Relaxed crystal structures

Cs2Zn3GaSb4 (C222), relaxed in r2SCAN+rVV10:
{"group": "C222", "cell": {"a": 6.021, "b": 16.656, "c": 6.032}, "sites": [["Cs", "4k", 0.25, 0.25, 0.25], ["Zn", "2a", 0, 0, 0], ["Zn", "2b", 0, 0.5, 0], ["Zn", "2c", 0.5, 0, 0.5], ["Ga", "2d", 0, 0, 0.5], ["Sb", "8l", 0.2498, 0.3985, 0.7501]]}

K4ZnSb2 (R-3m), relaxed in r2SCAN+rVV10:
{"group": "R-3m", "cell": {"a": 5.948, "c": 28.645}, "sites": [["Zn", "3a", 0, 0, 0], ["Sb", "6c", 0, 0, 0.086], ["K", "6c", 0, 0, 0.2084], ["K", "6c", 0, 0, 0.3799]]}

K2Na2ZnSb2 (R-3m), relaxed in r2SCAN+rVV10:
{"group": "R-3m", "cell": {"a": 5.717, "c": 26.689}, "sites": [["Zn", "3a", 0, 0, 0], ["Sb", "6c", 0, 0, 0.0925], ["Na", "6c", 0, 0, 0.2094], ["K", "6c", 0, 0, 0.3836]]}

Rb4ZnSb2 (R-3m), relaxed in r2SCAN+rVV10:
{"group": "R-3m", "cell": {"a": 6.185, "c": 29.401}, "sites": [["Zn", "3a", 0, 0, 0], ["Sb", "6c", 0, 0, 0.0839], ["Rb", "6c", 0, 0, 0.2081], ["Rb", "6c", 0, 0, 0.3755]]}

Rb2K2ZnSb2 (R-3m), relaxed in r2SCAN+rVV10:
{"group": "R-3m", "cell": {"a": 6.102, "c": 28.512}, "sites": [["Zn", "3a", 0, 0, 0], ["Sb", "6c", 0, 0, 0.0866], ["K", "6c", 0, 0, 0.2087], ["Rb", "6c", 0, 0, 0.377]]}

Cs2K2ZnSb2 (R-3m), relaxed in r2SCAN+rVV10:
{"group": "R-3m", "cell": {"a": 6.269, "c": 28.393}, "sites": [["Zn", "3a", 0, 0, 0], ["Sb", "6c", 0, 0, 0.087], ["K", "6c", 0, 0, 0.2087], ["Cs", "6c", 0, 0, 0.3718]]}
